Relaxed structures: amorphous SiO2/HfO2 with an oxide layer of 75% Tb and 25% Sr

Each slab has the added oxide between SiO2 below and HfO2 above. Learned potentials melted, quenched and relaxed it. DFT then relaxed only its middle, for up to 12 steps.

A slab (Hf24O107Si24Sr2Tb6), relaxed in r2SCAN:
163
Lattice="10.5 0 0 0 10.5 0 0 0 29" pbc="T T F"
O 5.556 5.339 5.326
O 2.915 6.08 5.353
O 4.749 7.971 5.447
O 3.831 10.454 5.365
O 6.627 9.704 5.469
O 1.243 9.675 5.6
Si 4.431 6.442 5.831
O 7.293 3.114 5.878
O 9.223 9.119 5.868
Si 5.069 9.499 5.905
O 1.045 4.351 5.987
O 0.517 7.113 5.985
Si 2.395 0.167 6.163
O 1.891 1.73 6.218
Si 1.555 5.878 6.242
O 9.864 2.401 6.289
Si 6.113 4.17 6.324
Si 0.204 8.68 6.377
Si 7.862 9.688 6.546
Si 0.844 2.901 6.723
O 4.822 3.277 6.797
Si 8.362 2.306 6.855
O 8.015 0.734 7.035
O 4.457 6.346 7.445
O 5.171 9.845 7.504
O 6.718 4.893 7.663
O 2.683 10.059 7.65
O 1.917 5.953 7.823
O 7.599 8.615 7.761
O 0.293 8.938 7.983
O 8.348 3.036 8.326
O 0.941 3.118 8.336
Si 4.509 2.993 8.376
Si 3.371 5.82 8.508
Si 4.021 10.445 8.486
O 3.85 1.557 8.575
Si 7.117 3.914 8.907
O 3.652 4.265 8.926
O 5.85 2.916 9.271
O 7.965 6.595 9.255
Si 7.619 8.135 9.284
Si 0.03 8.423 9.54
O 10.373 6.848 9.567
O 3.822 6.934 9.613
O 9.893 4.503 9.786
Si 0.502 3.368 9.876
O 4.13 9.7 9.875
O 8.926 8.945 9.989
Si 9.156 5.871 10.116
O 6.224 8.315 10.218
O 7.408 4.54 10.338
Si 4.524 8.191 10.351
O 10.282 2.066 10.539
O 1.194 8.748 10.658
O 1.714 3.782 10.861
O 7.662 1.872 11.261
O 1.942 6.309 11.412
Si 9.18 2.124 11.739
O 9.014 6.137 11.711
Si 2.073 7.878 11.828
O 3.753 8.11 11.771
Tb 6.027 3.4 11.859
O 4.059 4.567 11.904
Si 2.444 4.817 11.898
Sr 7.628 10.089 11.979
O 9.321 3.542 12.587
O 9.475 0.977 12.852
Si 8.726 5.056 12.887
O 7.126 4.892 13.243
O 1.625 8.224 13.336
O 3.808 10.377 13.269
O 5.517 1.932 13.38
O 1.969 4.781 13.445
Si 5.079 0.523 14.03
O 6.391 10.007 13.976
Sr 4.407 5.462 14.246
O 9.463 5.62 14.189
Tb 2.476 9.775 14.753
Tb 9.779 1.909 14.856
O 1.558 1.364 14.985
Tb 0.997 5.758 15.088
O 4.493 0.398 15.598
O 3.271 3.679 15.609
Tb 7.533 5.425 15.595
O 5.731 7.215 15.731
O 2.905 6.802 15.751
Tb 7.133 9.011 15.82
Si 2.079 2.617 15.888
O 0.779 3.631 15.938
O 8.713 3.556 15.86
O 5.734 4.272 15.931
O 8.822 0.411 16.048
O 8.633 7.353 16.067
Hf 4.173 7.459 17.108
O 2.895 9.271 17.125
O 2.77 1.953 17.263
Hf 4.476 3.752 17.279
O 0.263 5.749 17.488
O 5.511 9.184 17.525
O 0.206 1.927 17.611
O 5.431 1.993 17.644
Hf 9.639 3.808 17.573
Hf 4.19 0.317 17.698
O 0.131 9.088 17.69
O 8.141 9.135 17.799
O 8.103 5.289 17.917
O 4.867 5.695 17.916
Hf 9.313 0.377 18.037
Hf 9.316 7.386 17.952
O 8.365 2.436 18.351
O 2.663 7.247 18.744
O 2.686 3.991 18.771
Hf 1.604 9.053 19.003
Hf 1.563 2.079 19.093
O 2.715 0.337 19.189
Hf 6.685 1.974 19.227
Hf 1.525 5.612 19.153
Hf 6.5 5.767 19.179
Hf 6.722 9.081 19.235
O 7.883 7.319 19.396
O 7.875 0.306 19.51
O 5.354 0.3 19.58
O 0.227 0.372 19.636
O 5.771 3.845 19.564
O 0.199 3.867 19.555
O 0.228 7.343 19.637
O 5.4 7.457 19.66
O 1.366 2.109 21.275
O 6.616 2.109 21.273
O 1.367 5.609 21.277
O 6.617 5.61 21.275
O 1.37 9.104 21.279
O 6.618 9.107 21.276
O 4.09 2.117 21.469
O 9.339 2.108 21.467
O 4.088 5.619 21.471
O 9.34 5.612 21.471
O 4.09 9.114 21.47
O 9.341 9.108 21.47
Hf 5.205 0.365 21.756
Hf 10.455 0.359 21.758
Hf 5.204 3.868 21.757
Hf 10.454 3.86 21.757
Hf 5.207 7.366 21.759
Hf 10.459 7.36 21.762
Hf 2.619 2.115 22.859
Hf 7.867 2.108 22.857
Hf 2.619 5.615 22.863
Hf 7.87 5.609 22.86
Hf 2.622 9.113 22.864
Hf 7.87 9.108 22.86
O 1.324 0.365 23.232
O 6.572 0.363 23.231
O 1.323 3.865 23.233
O 6.573 3.863 23.231
O 1.328 7.36 23.238
O 6.577 7.361 23.233
O 3.765 0.366 23.281
O 9.014 0.359 23.282
O 3.765 3.867 23.283
O 9.014 3.857 23.28
O 3.771 7.367 23.29
O 9.019 7.361 23.288

A slab (Hf24O107Si24Sr2Tb6), relaxed in r2SCAN:
163
Lattice="10.5 0 0 0 10.5 0 0 0 29" pbc="T T F"
O 7.792 6.409 5.291
O 9.318 0.576 5.405
O 6.5 4.325 5.444
O 5.131 6.697 5.399
O 0.735 9.336 5.429
O 4.4 3.028 5.481
O 9.634 3.344 5.575
O 7.236 1.981 5.73
O 1.735 3.892 5.666
O 2.828 7.731 5.688
O 10.344 5.91 5.782
Si 6.416 5.857 5.866
Si 5.953 2.95 6.046
O 9.013 8.357 6.045
Si 8.843 1.992 6.065
Si 9.833 9.723 6.141
Si 0.259 4.372 6.186
Si 9.035 6.769 6.247
Si 2.049 9.017 6.286
Si 3.193 3.701 6.394
O 2.794 10.474 6.394
Si 3.943 6.858 6.502
O 3.531 5.275 6.875
O 3.059 2.506 7.517
O 6.294 5.914 7.495
O 9.304 1.963 7.634
O 5.747 2.725 7.635
Si 2.815 0.906 7.746
O 4.352 7.884 7.738
O 9.842 10.011 7.741
O 0.318 4.396 7.813
O 8.743 6.346 7.819
O 1.593 8.544 7.769
O 1.346 0.961 8.437
Si 10.226 0.905 8.468
O 3.918 0.04 8.632
Si 7.461 5.685 8.597
O 7.516 4.09 8.914
Si 6.252 3.179 9.047
Si 4.235 8.939 9.009
O 1.49 6.309 9.168
Si 0.621 4.944 9.31
Si 1.61 7.918 9.253
O 7.062 6.372 9.932
O 3.049 8.277 9.892
O 5.575 8.968 9.861
O 9.753 1.107 9.996
O 0.46 8.627 10.132
O 1.365 3.814 10.216
O 9.826 5.358 10.21
O 5.511 2.85 10.335
O 7.828 9.974 10.538
Si 8.908 0.458 11.206
Si 6.428 9.401 11.169
O 3.033 0.077 11.494
Si 0.168 8.659 11.735
Tb 4.256 1.73 11.847
Si 9.846 5.745 11.799
Si 1.507 3.698 11.87
O 5.785 0.144 12.014
Sr 6.452 5.817 12.013
O 9.801 7.343 12.034
O 8.182 1.572 12.14
O 9.913 10.063 12.148
O 3.054 3.525 12.222
O 6.657 8.249 12.278
O 0.775 5.119 12.423
O 0.603 2.569 12.619
O 8.69 5.054 12.645
O 1.509 8.64 12.589
Si 2.796 9.63 12.785
O 3.971 8.693 13.324
O 6.716 3.267 13.586
Si 7.689 1.923 13.654
O 2.449 0.294 13.917
Tb 5.973 9.443 14.064
Hf 0.765 1.26 14.259
O 6.03 5.731 14.447
O 9.099 2.034 14.524
Tb 9.909 4.245 14.455
O 6.857 0.9 14.556
Si 6.373 4.21 14.948
Sr 3.684 6.721 14.934
O 9.677 6.411 15.077
O 7.909 9.028 15.226
O 1.307 2.676 15.344
O 1.712 7.943 15.607
O 7.794 4.358 15.721
Tb 7.608 6.988 15.693
O 0.197 0.016 15.82
O 5.188 3.618 15.846
O 2.114 5.1 15.85
O 5.319 8.325 15.825
Tb 8.473 0.303 16.231
Hf 0.668 6.387 16.37
O 10.277 4.434 16.606
Hf 1.416 9.347 16.956
Hf 1.635 3.611 17.206
O 6.841 1.898 17.547
O 3.184 2.058 17.564
O 3.415 7.157 17.577
O 3.313 9.83 17.568
O 10.358 2.232 17.708
O 6.8 7.356 17.694
O 0.048 7.912 17.659
Hf 5.013 3.2 17.835
Tb 8.531 3.596 17.791
Hf 4.945 8.443 17.773
O 3.478 4.417 18.364
O 1.16 5.466 18.399
O 8.619 0.014 18.516
O 6.361 4.524 18.518
O 1.222 10.275 18.831
O 8.842 5.397 18.887
O 5.492 10.008 18.957
Hf 3.14 0.822 19.102
Hf 3.089 6.179 19.226
Hf 6.901 0.859 19.281
Hf 10.288 1.096 19.3
Hf 6.993 6.269 19.314
Hf 10.267 6.778 19.35
O 5.01 2.061 19.631
O 5.015 7.178 19.668
O 1.604 2.117 19.782
O 8.525 2.268 19.815
O 1.628 7.485 19.877
O 8.516 7.65 19.875
O 3.308 1.007 21.437
O 6.809 1.008 21.438
O 10.311 1.006 21.437
O 3.312 6.258 21.429
O 6.813 6.258 21.43
O 10.311 6.257 21.429
O 3.308 3.533 21.624
O 6.81 3.534 21.626
O 10.312 3.533 21.627
O 3.316 8.786 21.626
O 6.814 8.787 21.623
O 10.311 8.784 21.626
Hf 1.559 2.416 21.919
Hf 5.059 2.418 21.916
Hf 8.559 2.418 21.918
Hf 1.563 7.67 21.909
Hf 5.064 7.67 21.91
Hf 8.562 7.669 21.912
Hf 3.31 5.006 23.012
Hf 6.811 5.006 23.014
Hf 10.312 5.005 23.014
Hf 3.314 10.253 23.02
Hf 6.813 10.254 23.02
Hf 10.312 10.253 23.02
O 1.559 1.046 23.395
O 8.563 1.048 23.392
O 5.056 1.05 23.392
O 1.562 3.856 23.444
O 5.059 3.86 23.438
O 8.56 3.858 23.441
O 1.56 6.298 23.382
O 5.061 6.301 23.384
O 8.564 6.299 23.386
O 1.564 9.104 23.439
O 5.066 9.107 23.442
O 8.559 9.105 23.444

A slab (Hf24O107Si24Sr2Tb6), relaxed in r2SCAN:
163
Lattice="10.5 0 0 0 10.5 0 0 0 29" pbc="T T F"
O 3.676 7.601 5.387
O 3.082 10.198 5.52
O 5.307 5.463 5.602
O 2.122 2.226 5.683
O 2.661 4.949 5.677
O 0.123 4.007 5.878
O 5.762 9.239 5.893
Si 3.829 6.07 5.984
O 0.396 0.261 6.111
O 7.866 4.524 6.135
O 7.292 7.121 6.127
Si 4.127 9.036 6.066
O 8.884 2.026 6.236
Si 1.704 3.715 6.24
O 8.358 9.813 6.19
Si 1.979 0.696 6.259
Si 6.698 5.622 6.483
Si 9.169 3.607 6.561
Si 7.172 8.71 6.559
Si 9.377 0.523 6.689
O 3.804 6.419 7.566
O 4.008 9.13 7.682
O 1.901 3.538 7.842
O 2.336 0.606 7.854
O 6.119 5.39 8.034
O 9.402 3.874 8.146
O 7.287 8.563 8.193
O 9.405 0.626 8.316
O 8.967 6.445 8.429
Si 3.455 10.267 8.678
Si 4.685 5.792 8.758
Si 9.754 5.168 9.051
O 0.86 5.498 9.103
Si 8.414 7.812 9.104
O 4.608 0.813 9.2
Si 2.031 4.345 9.216
O 9.578 8.924 9.27
O 3.591 4.753 9.406
O 2.441 9.414 9.647
Si 9.391 10.47 9.757
O 5.344 6.49 10.106
O 9.252 4.853 10.545
O 8.051 0.309 10.612
O 1.604 3.554 10.582
O 0.087 0.377 10.723
O 8.214 7.537 10.699
Si 1.918 8.466 10.824
Si 4.734 0.925 10.863
O 0.515 7.551 10.867
O 3.578 1.995 11.191
O 3.007 7.436 11.315
O 6.082 1.583 11.536
O 4.552 10.003 11.505
Si 9.574 7.825 11.612
Si 5.656 6.275 11.708
Si 2.228 2.597 11.761
O 7.004 5.306 11.943
Si 7.399 0.765 12.031
Si 8.611 5.169 11.978
O 1.71 9.443 12.146
O 9.666 9.231 12.328
Si 0.427 10.473 12.322
O 1.201 1.521 12.405
Sr 1.867 5.697 12.545
O 6.053 7.697 12.475
O 4.472 5.657 12.561
O 9.384 6.513 12.621
O 8.232 1.741 13.034
O 9.166 4.091 13.033
Tb 3.793 8.722 13.035
O 7.196 10.006 13.021
O 2.52 3.461 13.088
Si 6.684 8.61 13.705
O 0.186 0.065 14.011
Si 8.588 2.969 14.094
Sr 4.958 3.976 14.165
O 2.851 10.48 14.319
O 2.33 7.458 14.39
Tb 1.662 1.973 14.64
O 7.832 7.969 14.615
O 5.384 9.024 14.558
O 7.425 3.793 14.871
O 0.463 5.051 14.915
O 9.671 2.337 15.149
Hf 1.503 9.197 15.235
Tb 9.025 6.059 15.294
O 3.847 2.3 15.443
Tb 8.822 0.094 15.528
O 3.379 4.868 15.721
Tb 4.667 0.279 15.834
O 0.03 7.581 15.772
O 6.879 1.048 15.894
Hf 1.823 6.024 15.865
O 2.997 9.32 16.541
O 0.283 9.888 16.624
O 1.577 2.256 16.856
Hf 3.39 3.313 17.195
Tb 7.048 2.789 17.283
O 8.837 4.354 17.274
O 5.307 4.137 17.407
O 8.539 6.925 17.406
O 8.374 9.46 17.448
O 1.521 4.682 17.511
O 5.228 6.927 17.543
Hf 10.445 3.19 17.602
O 5.392 9.492 17.595
O 1.769 7.309 17.651
Hf 10.225 8.226 17.779
O 4.332 1.557 17.908
O 9.327 1.598 17.881
Hf 6.882 8.055 17.981
Hf 3.663 8.197 18.035
O 6.922 1.347 19.004
Hf 5.23 5.367 19.03
Hf 8.6 0.186 19.115
Hf 5.207 0.304 19.14
Hf 8.639 5.468 19.079
Hf 1.749 5.722 19.212
O 10.371 6.612 19.195
O 3.41 4.112 19.336
O 3.527 6.639 19.41
O 6.955 6.639 19.391
O 10.166 9.359 19.45
O 10.381 3.967 19.477
O 7.013 4.135 19.472
O 3.629 9.432 19.543
O 6.955 9.335 19.587
O 1.686 0.01 21.196
O 5.186 0.013 21.19
O 8.677 0.012 21.193
O 1.688 5.262 21.2
O 5.19 5.264 21.202
O 8.679 5.263 21.204
O 1.691 2.733 21.389
O 5.187 2.736 21.394
O 8.686 2.736 21.392
O 1.689 7.983 21.392
O 5.192 7.982 21.395
O 8.688 7.982 21.392
Hf 3.439 3.849 21.683
Hf 10.439 3.849 21.681
Hf 6.937 3.853 21.686
Hf 3.441 9.097 21.676
Hf 6.939 9.098 21.676
Hf 10.438 9.097 21.677
Hf 1.688 1.26 22.779
Hf 5.187 1.258 22.779
Hf 8.685 1.262 22.778
Hf 1.69 6.512 22.784
Hf 5.191 6.511 22.789
Hf 8.688 6.513 22.788
O 3.441 10.463 23.149
O 10.431 10.465 23.149
O 3.436 2.405 23.208
O 6.937 2.407 23.208
O 10.439 2.406 23.201
O 3.439 5.215 23.158
O 6.936 5.216 23.166
O 10.44 5.215 23.156
O 3.439 7.657 23.206
O 6.941 7.66 23.21
O 10.439 7.658 23.206
O 6.933 10.465 23.15

A slab (Hf24O107Si24Sr2Tb6), relaxed in r2SCAN:
163
Lattice="10.5 0 0 0 10.5 0 0 0 29" pbc="T T F"
O 2.317 4.683 5.084
O 10.159 4.002 5.246
O 4.77 3.497 5.277
O 4.715 6.122 5.354
O 7.372 3.883 5.636
Si 3.841 4.795 5.676
O 1.594 2.268 5.858
Si 1.159 3.825 5.872
O 6.919 7.622 5.888
O 6.469 1.469 6.109
O 2.811 0.039 6.23
Si 6.066 3.047 6.16
Si 8.874 3.632 6.198
O 8.157 9.908 6.231
Si 5.41 7.195 6.364
O 4.389 8.449 6.432
O 8.982 2.022 6.491
O 9.612 7.793 6.644
Si 7.846 0.887 6.787
Si 8.081 8.376 6.772
Si 2.26 1.358 7.006
Si 3.17 9.232 7.123
O 3.602 4.779 7.275
O 1.856 8.238 7.29
O 1.033 4.197 7.459
O 8.996 4.578 7.52
O 5.712 3.369 7.732
O 3.384 2.216 7.819
Si 0.318 7.854 7.765
O 5.585 6.609 7.879
O 1.217 0.791 8.109
Si 4.162 3.597 8.218
O 7.567 8.204 8.331
O 7.768 0.681 8.372
Si 10.361 4.846 8.373
O 0.245 6.421 8.539
O 3.718 9.927 8.5
O 10.392 9.069 8.742
Si 6.375 7.427 9.053
Si 0.493 10.469 9.292
Si 8.223 1.09 9.84
O 4.124 3.775 9.797
O 5.538 8.527 9.843
O 9.819 0.877 9.906
O 10.161 4.355 9.926
O 7.105 6.37 10.008
Si 4.229 9.487 10.016
O 8.071 2.684 10.134
O 3.152 8.344 10.589
O 1.409 10.22 10.596
O 4.274 0.236 10.958
O 7.447 0.262 10.973
Si 9.032 3.646 10.97
O 2.733 5.533 11.026
Si 4 4.594 11.202
Si 6.908 5.846 11.518
Si 2.002 8.947 11.516
O 5.42 5.248 11.587
Tb 0.767 5.796 11.638
O 8.171 4.798 11.68
O 0.77 7.947 11.859
Sr 2.558 1.404 12.148
O 10.065 3.1 12.104
O 3.737 3.512 12.406
Si 7.671 0.238 12.58
O 7.131 6.961 12.616
O 2.326 9.618 12.948
O 8.742 9.575 12.984
O 8.21 1.675 13.058
Si 9.693 2.232 13.519
O 1.198 5.031 13.481
O 6.433 10.224 13.47
O 0.318 1.087 13.691
Tb 0.292 9.277 13.834
Si 4.231 3.37 14.006
Hf 7.339 8.304 14.026
O 5.807 3.498 14.08
O 3.681 1.886 14.428
O 9.282 7.416 14.479
O 5.481 8.188 14.599
O 3.533 4.676 14.771
Si 1.989 5.399 14.817
O 9.384 3.043 14.858
O 2.317 6.969 15.047
Tb 4.87 10.458 15.136
Tb 7.279 3.385 15.573
Tb 4.409 6.878 15.9
O 1.243 4.775 16.079
O 0.197 9.235 16.066
O 7.618 8.684 16.169
O 6.291 1.444 16.3
O 6.362 5.341 16.347
Hf 9.435 7.747 16.358
O 3.842 9.005 16.397
Sr 0.982 2.17 16.666
Tb 1.943 8.694 17.448
O 0.246 6.95 17.722
O 10.142 3.88 17.776
O 2.93 6.615 17.809
O 2.424 0.299 17.905
O 8.186 0.013 18.047
O 7.474 3.426 18.012
O 2.513 3.55 18.001
O 8.218 6.981 18.001
Hf 1.248 5.142 18.091
Hf 6.979 8.795 18.183
Hf 6.679 1.476 18.271
Hf 6.728 5.419 18.286
O 5.585 7.284 18.329
O 5.584 10.145 18.623
O 4.923 2.007 19.025
O 10.347 1.744 19.283
O 5.072 4.987 19.305
Hf 3.677 0.221 19.36
Hf 9.22 3.491 19.45
O 10.481 8.88 19.419
Hf 3.933 6.819 19.497
Hf 9.429 0.082 19.633
Hf 3.659 3.466 19.552
Hf 9.532 7.046 19.605
O 3.076 8.715 19.739
O 10.481 5.284 19.795
O 7.861 1.738 20.03
O 2.606 5.305 20.024
O 7.933 5.279 19.982
O 7.887 8.676 19.998
O 2.645 1.778 20.142
O 3.837 0.011 21.664
O 9.089 0.004 21.672
O 3.835 3.512 21.668
O 9.086 3.51 21.671
O 3.831 7.02 21.666
O 9.083 7.009 21.67
O 1.312 0.012 21.859
O 6.563 0.01 21.864
O 1.31 3.513 21.86
O 6.563 3.511 21.865
O 1.307 7.013 21.859
O 6.558 7.011 21.862
Hf 2.428 1.762 22.149
Hf 2.427 8.762 22.148
Hf 7.678 1.76 22.157
Hf 2.424 5.264 22.15
Hf 7.675 5.263 22.156
Hf 7.676 8.761 22.155
Hf 5.091 0.009 23.249
Hf 10.345 0.008 23.251
Hf 5.091 3.51 23.252
Hf 10.343 3.51 23.253
Hf 5.088 7.012 23.25
Hf 10.341 7.011 23.252
O 3.799 1.763 23.621
O 9.052 1.762 23.627
O 3.795 5.266 23.621
O 9.049 5.263 23.626
O 3.798 8.767 23.622
O 9.049 8.76 23.628
O 0.992 1.759 23.672
O 6.239 1.76 23.678
O 0.989 5.261 23.675
O 6.236 5.261 23.678
O 0.991 8.761 23.675
O 6.239 8.759 23.677

A slab (Hf24O107Si24Sr2Tb6), relaxed in r2SCAN:
163
Lattice="10.5 0 0 0 10.5 0 0 0 29" pbc="T T F"
O 1.498 8.148 5.054
O 4.139 8.991 5.183
O 9.318 9.075 5.155
O 6.758 9.815 5.423
O 3.448 6.298 5.473
Si 2.994 7.885 5.657
Si 0.307 8.926 5.845
O 0.81 10.486 5.948
Si 5.265 9.789 6.109
Si 8.231 9.89 6.082
O 5.073 0.924 6.284
O 8.931 0.849 6.473
O 4.364 3.748 6.514
O 0.397 2.699 6.726
Si 3.603 5.219 6.734
Si 0.012 1.104 6.836
Si 4.455 2.186 7.121
O 2.082 4.79 7.165
O 2.952 1.601 7.319
O 2.825 8.132 7.264
O 10.45 8.149 7.263
O 5.263 8.869 7.487
O 8.076 9.159 7.515
Si 1.056 3.74 7.834
O 4.382 6.175 7.842
O 8.307 6.559 7.934
Si 4.171 7.804 8.123
Si 9.045 8.014 8.092
O 0.596 0.721 8.334
O 5.297 2.321 8.52
O 6.665 4.502 8.635
O 10.365 4.466 8.641
Si 2.056 1.378 8.652
O 1.802 2.916 9.079
Si 7.443 5.872 9.155
Si 6.008 3.323 9.538
O 2.969 0.36 9.614
O 3.617 8.118 9.588
O 9.296 8.385 9.635
O 6.486 7.085 9.819
Si 9.88 4.459 10.199
O 8.506 5.342 10.273
O 7.061 2.432 10.365
Si 3.536 9.525 10.424
O 4.911 4.056 10.483
O 8.807 0.38 10.632
O 9.623 2.899 10.557
O 5.157 9.466 10.838
Si 9.007 9.298 10.936
Si 8.437 1.916 11.051
Si 6.162 8.158 11.059
O 0.451 5.083 11.219
O 7.592 8.76 11.591
O 2.45 9.315 11.589
O 10.26 9.005 11.903
Si 4.284 3.905 11.959
O 2.838 4.615 12.121
O 4.288 2.299 12.274
O 5.494 7.286 12.26
Si 1.422 5.441 12.477
O 1.579 7.068 12.493
Si 1.248 8.67 12.487
O 8.339 2.079 12.629
O 5.261 4.671 13.023
Si 5.915 6.157 13.377
Si 4.63 1.426 13.639
O 7.472 6.144 13.699
O 4.112 10.431 13.828
O 0.948 4.86 13.882
O 1.307 9.346 13.94
O 6.253 1.351 14.051
Si 7.926 1.607 14.144
Sr 1.391 2.483 14.301
O 8.694 0.239 14.483
Sr 7.624 8.603 14.65
O 3.926 2.331 14.806
O 5.184 6.536 14.775
Tb 3.71 8.406 15.048
O 8.21 2.802 15.162
Tb 4.046 4.65 15.547
O 2.557 6.486 15.466
Tb 7.512 5.218 15.817
Hf 0.459 9.946 15.763
O 9.644 8.493 15.925
O 5.64 9.183 15.95
O 9.582 4.867 15.962
O 0.307 1.396 16.129
Hf 0.923 5.491 16.118
O 2.093 3.805 16.175
Tb 5.329 0.923 16.335
O 5.867 3.786 16.255
O 2.273 9.343 16.379
O 7.522 7.224 17.034
Tb 9.235 2.798 17.162
O 7.045 1.679 17.646
O 0.661 6.946 17.626
O 3.977 7.599 17.82
O 4.136 2.109 17.906
O 4.029 4.611 17.896
Hf 9.138 8.26 17.89
O 4.473 10.134 17.941
O 0.581 4.296 18.018
O 7.648 4.382 18.017
Hf 5.847 8.52 18.009
O 0.327 9.641 17.957
O 7.639 9.634 18.011
Hf 2.422 3.342 18.249
Hf 5.85 3.316 18.296
Hf 2.157 8.37 18.253
O 9.364 1.571 19.089
O 2.042 1.634 19.269
O 6.162 7.011 19.34
O 9.251 6.901 19.37
Hf 7.516 0.541 19.487
Hf 4.089 0.676 19.541
Hf 0.478 5.677 19.535
Tb 4.113 6.06 19.542
Hf 0.397 0.398 19.587
Hf 7.654 5.634 19.602
O 2.074 6.991 19.722
O 5.818 1.766 19.825
O 2.335 9.674 19.871
O 2.284 4.377 19.976
O 5.873 4.463 19.999
O 5.828 9.673 19.956
O 9.268 9.658 20.049
O 9.342 4.479 20.118
O 0.562 0.322 21.671
O 4.047 0.314 21.666
O 7.567 0.316 21.671
O 0.564 5.571 21.666
O 4.064 5.567 21.669
O 7.545 5.57 21.671
O 0.558 3.048 21.869
O 4.056 3.038 21.852
O 7.552 3.044 21.858
O 0.562 8.294 21.858
O 4.061 8.29 21.86
O 7.564 8.294 21.868
Hf 2.31 4.161 22.149
Hf 5.81 9.405 22.15
Hf 5.802 4.163 22.154
Hf 9.305 4.159 22.151
Hf 2.311 9.412 22.151
Hf 9.314 9.413 22.157
Hf 4.054 1.574 23.247
Hf 7.555 1.577 23.249
Hf 0.562 6.827 23.249
Hf 0.558 1.575 23.255
Hf 4.059 6.823 23.253
Hf 7.559 6.823 23.255
O 2.306 0.283 23.627
O 5.805 0.283 23.613
O 9.312 0.285 23.628
O 2.312 5.534 23.621
O 5.805 5.531 23.631
O 9.307 5.534 23.617
O 2.312 2.726 23.678
O 5.802 2.724 23.678
O 9.301 2.724 23.677
O 2.309 7.976 23.679
O 5.809 7.973 23.68
O 9.315 7.974 23.68

A slab (Hf24O107Si24Sr2Tb6), relaxed in r2SCAN:
163
Lattice="10.5 0 0 0 10.5 0 0 0 29" pbc="T T F"
O 9.98 6.447 5.084
O 8.835 9.25 5.105
O 1.002 4.284 5.43
O 8.344 1.584 5.511
Si 9.176 7.733 5.722
O 3.7 4.014 5.848
O 8.813 4.104 5.826
O 4.013 0.08 5.886
Si 10.143 5.045 5.924
O 7.734 7.048 5.915
O 5.351 8.254 5.878
Si 8.335 0.041 6.034
O 2.123 1.965 5.951
O 6.27 3.27 6.096
Si 7.845 2.907 6.347
Si 2.203 3.553 6.256
O 1.362 9.98 6.31
O 6.756 10.362 6.373
Si 2.582 0.539 6.538
O 5.545 5.747 6.466
Si 5.262 9.753 6.502
Si 6.294 7.138 6.596
Si 5.084 4.227 6.664
O 10.095 8.07 7.019
O 9.394 0.018 7.289
Si 0.196 9.522 7.375
O 10.331 5.324 7.527
O 1.98 3.914 7.844
O 7.871 2.614 7.962
O 2.798 0.661 8.137
O 6.611 7.559 8.143
O 4.989 9.603 8.089
O 4.756 4.007 8.233
Si 0.583 4.335 8.573
O 10.26 2.956 8.746
O 0.914 9.46 8.823
Si 5.524 8.364 8.96
O 4.317 7.317 9.248
Si 8.69 2.957 9.316
Si 2.249 10.313 9.425
Si 4.806 3.903 9.861
O 8.256 4.412 10.039
O 0.814 4.99 10.003
O 3.037 9.17 10.245
O 8.431 1.767 10.344
O 5.755 5.166 10.293
O 6.318 8.85 10.271
O 5.413 2.581 10.52
O 3.326 4.29 10.467
Si 3.527 7.665 10.62
O 1.951 0.851 10.655
Si 2.064 5.119 11.014
O 2.324 6.723 11.027
Si 7.152 5.114 11.086
Sr 9.795 10.353 11.139
O 7.203 6.696 11.66
Si 6.223 8.001 11.658
O 4.64 7.563 11.805
Tb 7.001 2.053 12.007
Si 2.395 0.875 12.287
O 7.114 4.194 12.419
O 3.796 0.039 12.504
O 1.6 4.673 12.487
O 9.148 8.612 12.513
O 6.299 9.212 12.73
O 8.871 1.222 12.933
O 2.676 2.364 12.86
O 1.042 0.311 12.957
Si 5.038 10.008 13.423
Si 1.853 3.561 13.637
O 5.873 0.874 13.876
Si 9.443 8.192 13.991
O 0.51 2.951 14.331
O 10.474 6.942 14.265
Hf 10.167 0.999 14.367
O 4.548 9.115 14.617
Sr 6.425 5.16 14.675
O 2.715 4.211 14.87
O 10.016 9.473 14.927
O 8.216 7.713 15.052
Si 6.517 1.244 15.376
O 6.344 2.823 15.507
O 8.136 0.994 15.554
O 1.322 0.953 15.776
O 8.502 4.833 15.763
O 2.458 7.814 15.762
Hf 9.785 6.247 15.967
O 4.776 6.328 16.032
Hf 2.728 5.88 16.227
Hf 4.43 8.398 16.446
O 5.876 0.153 16.457
O 0.845 5.197 16.594
Tb 1.594 2.886 16.687
Tb 8.155 9.333 16.675
Tb 1.204 9.515 16.662
Tb 8.095 3.171 17.049
O 9.799 0.062 17.305
O 9.811 7.651 17.462
O 3.428 9.79 17.555
O 3.398 4.584 17.712
O 6.214 8.004 17.67
O 10.184 2.542 17.923
O 6.461 4.6 17.868
O 3.389 7.149 17.942
O 3.18 2.008 18.062
O 6.547 1.955 18.237
Hf 4.829 0.817 18.309
Hf 4.988 5.819 18.309
O 0.842 9.463 19.114
Hf 9.939 0.536 19.178
O 8.451 9.464 19.236
O 8.427 4.163 19.294
Hf 10.031 7.853 19.519
Hf 3.184 3.369 19.586
O 1.443 4.311 19.559
Tb 2.986 8.528 19.558
O 5.166 9.805 19.57
Hf 6.578 3.351 19.659
Hf 6.641 8.421 19.662
Hf 10.221 3.44 19.757
O 4.848 4.481 19.887
O 5.049 7.091 20.022
O 0.989 1.68 20.088
O 8.553 1.723 20.122
O 4.778 1.917 20.098
O 8.253 7.047 20.115
O 1.243 7.07 20.116
O 3.065 2.988 21.742
O 6.569 2.993 21.744
O 10.066 2.99 21.739
O 3.08 8.242 21.75
O 6.575 8.244 21.755
O 10.071 8.239 21.751
O 3.071 0.466 21.94
O 6.571 0.469 21.946
O 10.071 0.465 21.933
O 3.071 5.719 21.937
O 6.571 5.72 21.944
O 10.071 5.718 21.938
Hf 1.32 1.583 22.224
Hf 4.82 1.584 22.23
Hf 8.322 1.584 22.227
Hf 1.322 6.834 22.232
Hf 4.822 6.836 22.236
Hf 8.322 6.838 22.237
Hf 3.067 4.248 23.323
Hf 6.569 4.249 23.328
Hf 10.069 4.248 23.322
Hf 3.072 9.5 23.331
Hf 6.572 9.502 23.335
Hf 10.073 9.502 23.329
O 1.318 2.959 23.692
O 4.818 2.959 23.698
O 8.32 2.96 23.696
O 1.324 8.21 23.701
O 4.823 8.212 23.706
O 8.323 8.211 23.709
O 1.319 0.152 23.755
O 4.819 0.151 23.76
O 8.326 0.153 23.757
O 1.32 5.398 23.753
O 4.817 5.398 23.759
O 8.322 5.399 23.757
